Relaxed structures: RbAg2AuS2

Biaxial strain was applied to RbAg2AuS2 in the (010) plane. Positive strain is tensile. Indices refer to the conventional cell of the ordered crystal (C2/m). On the hexagonal axes of the simpler crystal in which Ag and Au aren't told apart, (010) is of the type {11-20}. The atoms and the rest of the lattice relaxed, so that the only stress is the imposed one.

RbAg2AuS2 (C2/m), relaxed in r2SCAN+rVV10 (our DFT code):
{"group": "C2/m", "cell": {"a": 10.372, "b": 5.765, "c": 5.314, "beta": 91.93}, "sites": [["Ag", "4f", 0.25, 0.25, 0.5], ["Au", "2d", 0, 0.5, 0.5], ["Rb", "2a", 0, 0, 0], ["S", "4i", 0.1634, 0.5, 0.8127]]}

RbAg2AuS2 (C2/m), relaxed in optB88-vdW (CP2K) (doubtful: it relaxed to a cell whose proportions differ from the given one's by over 8%):
{"group": "C2/m", "cell": {"a": 10.583, "b": 5.866, "c": 5.328, "beta": 92.0}, "sites": [["Ag", "4f", 0.25, 0.25, 0.5], ["Au", "2d", 0, 0.5, 0.5], ["Rb", "2a", 0, 0, 0], ["S", "4i", 0.1628, 0.5, 0.8137]]}

RbAg2AuS2 (C2/m), -1.6% biaxial strain in the (010) plane, relaxed in r2SCAN (our DFT code):
{"group": "C2/m", "cell": {"a": 10.211, "b": 5.856, "c": 5.588, "beta": 91.79}, "sites": [["Ag", "4f", 0.25, 0.25, 0.5], ["Au", "2d", 0, 0.5, 0.5], ["Rb", "2a", 0, 0, 0], ["S", "4i", 0.1652, 0.5, 0.7985]]}

RbAg2AuS2 (C2/m), -1.6% biaxial strain in the (010) plane, relaxed in PBEsol (our DFT code):
{"group": "C2/m", "cell": {"a": 10.053, "b": 5.801, "c": 5.538, "beta": 91.43}, "sites": [["Ag", "4f", 0.25, 0.25, 0.5], ["Au", "2d", 0, 0.5, 0.5], ["Rb", "2a", 0, 0, 0], ["S", "4i", 0.1661, 0.5, 0.7997]]}

RbAg2AuS2 (C2/m), -1.6% biaxial strain in the (010) plane, relaxed in r2SCAN+rVV10 (our DFT code):
{"group": "C2/m", "cell": {"a": 10.202, "b": 5.838, "c": 5.229, "beta": 91.94}, "sites": [["Ag", "4f", 0.25, 0.25, 0.5], ["Au", "2d", 0, 0.5, 0.5], ["Rb", "2a", 0, 0, 0], ["S", "4i", 0.1656, 0.5, 0.8186]]}

RbAg2AuS2 (C2/m), -1.6% biaxial strain in the (010) plane, relaxed in optB88-vdW (CP2K) (doubtful: it relaxed to a cell whose proportions differ from the given one's by over 8%):
{"group": "C2/m", "cell": {"a": 10.404, "b": 5.943, "c": 5.243, "beta": 92.01}, "sites": [["Ag", "4f", 0.25, 0.25, 0.5], ["Au", "2d", 0, 0.5, 0.5], ["Rb", "2a", 0, 0, 0], ["S", "4i", 0.1652, 0.5, 0.8197]]}

RbAg2AuS2 (C2/m), -0.8% biaxial strain in the (010) plane, relaxed in r2SCAN (our DFT code):
{"group": "C2/m", "cell": {"a": 10.294, "b": 5.821, "c": 5.634, "beta": 91.79}, "sites": [["Ag", "4f", 0.25, 0.25, 0.5], ["Au", "2d", 0, 0.5, 0.5], ["Rb", "2a", 0, 0, 0], ["S", "4i", 0.1641, 0.5, 0.7957]]}

RbAg2AuS2 (C2/m), -0.8% biaxial strain in the (010) plane, relaxed in PBEsol (our DFT code):
{"group": "C2/m", "cell": {"a": 10.135, "b": 5.768, "c": 5.583, "beta": 91.43}, "sites": [["Ag", "4f", 0.25, 0.25, 0.5], ["Au", "2d", 0, 0.5, 0.5], ["Rb", "2a", 0, 0, 0], ["S", "4i", 0.165, 0.5, 0.7968]]}

RbAg2AuS2 (C2/m), -0.8% biaxial strain in the (010) plane, relaxed in r2SCAN+rVV10 (our DFT code):
{"group": "C2/m", "cell": {"a": 10.285, "b": 5.8, "c": 5.271, "beta": 91.94}, "sites": [["Ag", "4f", 0.25, 0.25, 0.5], ["Au", "2d", 0, 0.5, 0.5], ["Rb", "2a", 0, 0, 0], ["S", "4i", 0.1645, 0.5, 0.8157]]}

RbAg2AuS2 (C2/m), -0.8% biaxial strain in the (010) plane, relaxed in optB88-vdW (CP2K) (doubtful: it relaxed to a cell whose proportions differ from the given one's by over 8%):
{"group": "C2/m", "cell": {"a": 10.489, "b": 5.904, "c": 5.285, "beta": 92.01}, "sites": [["Ag", "4f", 0.25, 0.25, 0.5], ["Au", "2d", 0, 0.5, 0.5], ["Rb", "2a", 0, 0, 0], ["S", "4i", 0.164, 0.5, 0.8168]]}

RbAg2AuS2 (C2/m), +0.8% biaxial strain in the (010) plane, relaxed in r2SCAN (our DFT code):
{"group": "C2/m", "cell": {"a": 10.46, "b": 5.759, "c": 5.725, "beta": 91.79}, "sites": [["Ag", "4f", 0.25, 0.25, 0.5], ["Au", "2d", 0, 0.5, 0.5], ["Rb", "2a", 0, 0, 0], ["S", "4i", 0.162, 0.5, 0.79]]}

RbAg2AuS2 (C2/m), +0.8% biaxial strain in the (010) plane, relaxed in PBEsol (our DFT code):
{"group": "C2/m", "cell": {"a": 10.299, "b": 5.711, "c": 5.673, "beta": 91.43}, "sites": [["Ag", "4f", 0.25, 0.25, 0.5], ["Au", "2d", 0, 0.5, 0.5], ["Rb", "2a", 0, 0, 0], ["S", "4i", 0.1629, 0.5, 0.7909]]}

RbAg2AuS2 (C2/m), +0.8% biaxial strain in the (010) plane, relaxed in r2SCAN+rVV10 (our DFT code):
{"group": "C2/m", "cell": {"a": 10.451, "b": 5.734, "c": 5.356, "beta": 91.94}, "sites": [["Ag", "4f", 0.25, 0.25, 0.5], ["Au", "2d", 0, 0.5, 0.5], ["Rb", "2a", 0, 0, 0], ["S", "4i", 0.1624, 0.5, 0.8098]]}

RbAg2AuS2 (C2/m), +0.8% biaxial strain in the (010) plane, relaxed in optB88-vdW (CP2K) (doubtful: it relaxed to a cell whose proportions differ from the given one's by over 8%):
{"group": "C2/m", "cell": {"a": 10.658, "b": 5.836, "c": 5.371, "beta": 92.01}, "sites": [["Ag", "4f", 0.25, 0.25, 0.5], ["Au", "2d", 0, 0.5, 0.5], ["Rb", "2a", 0, 0, 0], ["S", "4i", 0.1619, 0.5, 0.8108]]}

RbAg2AuS2 (C2/m), +1.6% biaxial strain in the (010) plane, relaxed in r2SCAN (our DFT code):
{"group": "C2/m", "cell": {"a": 10.543, "b": 5.732, "c": 5.77, "beta": 91.79}, "sites": [["Ag", "4f", 0.25, 0.25, 0.5], ["Au", "2d", 0, 0.5, 0.5], ["Rb", "2a", 0, 0, 0], ["S", "4i", 0.161, 0.5, 0.787]]}

RbAg2AuS2 (C2/m), +1.6% biaxial strain in the (010) plane, relaxed in PBEsol (our DFT code):
{"group": "C2/m", "cell": {"a": 10.38, "b": 5.686, "c": 5.718, "beta": 91.43}, "sites": [["Ag", "4f", 0.25, 0.25, 0.5], ["Au", "2d", 0, 0.5, 0.5], ["Rb", "2a", 0, 0, 0], ["S", "4i", 0.162, 0.5, 0.7879]]}

RbAg2AuS2 (C2/m), +1.6% biaxial strain in the (010) plane, relaxed in r2SCAN+rVV10 (our DFT code):
{"group": "C2/m", "cell": {"a": 10.534, "b": 5.704, "c": 5.399, "beta": 91.94}, "sites": [["Ag", "4f", 0.25, 0.25, 0.5], ["Au", "2d", 0, 0.5, 0.5], ["Rb", "2a", 0, 0, 0], ["S", "4i", 0.1615, 0.5, 0.8067]]}

RbAg2AuS2 (C2/m), +1.6% biaxial strain in the (010) plane, relaxed in optB88-vdW (CP2K) (doubtful: it relaxed to a cell whose proportions differ from the given one's by over 8%):
{"group": "C2/m", "cell": {"a": 10.743, "b": 5.806, "c": 5.413, "beta": 92.01}, "sites": [["Ag", "4f", 0.25, 0.25, 0.5], ["Au", "2d", 0, 0.5, 0.5], ["Rb", "2a", 0, 0, 0], ["S", "4i", 0.1609, 0.5, 0.8077]]}

RbAg2AuS2 (C2/m), +1.6% biaxial strain in the (010) plane, other dimensions held, relaxed in r2SCAN (our DFT code):
{"group": "C2/m", "cell": {"a": 10.543, "b": 5.789, "c": 5.77, "beta": 91.79}, "sites": [["Ag", "4f", 0.25, 0.25, 0.5], ["Au", "2d", 0, 0.5, 0.5], ["Rb", "2a", 0, 0, 0], ["S", "4i", 0.1618, 0.5, 0.7855]]}

RbAg2AuS2 (C2/m), +1.6% biaxial strain in the (010) plane, other dimensions held, relaxed in PBEsol (our DFT code):
{"group": "C2/m", "cell": {"a": 10.38, "b": 5.738, "c": 5.718, "beta": 91.43}, "sites": [["Ag", "4f", 0.25, 0.25, 0.5], ["Au", "2d", 0, 0.5, 0.5], ["Rb", "2a", 0, 0, 0], ["S", "4i", 0.1627, 0.5, 0.7865]]}

RbAg2AuS2 (C2/m), +1.6% biaxial strain in the (010) plane, other dimensions held, relaxed in r2SCAN+rVV10 (our DFT code):
{"group": "C2/m", "cell": {"a": 10.534, "b": 5.767, "c": 5.399, "beta": 91.94}, "sites": [["Ag", "4f", 0.25, 0.25, 0.5], ["Au", "2d", 0, 0.5, 0.5], ["Rb", "2a", 0, 0, 0], ["S", "4i", 0.1622, 0.5, 0.8051]]}

RbAg2AuS2 (C2/m), +1.6% biaxial strain in the (010) plane, other dimensions held, relaxed in optB88-vdW (CP2K) (doubtful: it relaxed to a cell whose proportions differ from the given one's by over 8%):
{"group": "C2/m", "cell": {"a": 10.743, "b": 5.87, "c": 5.413, "beta": 92.01}, "sites": [["Ag", "4f", 0.25, 0.25, 0.5], ["Au", "2d", 0, 0.5, 0.5], ["Rb", "2a", 0, 0, 0], ["S", "4i", 0.1617, 0.5, 0.8061]]}
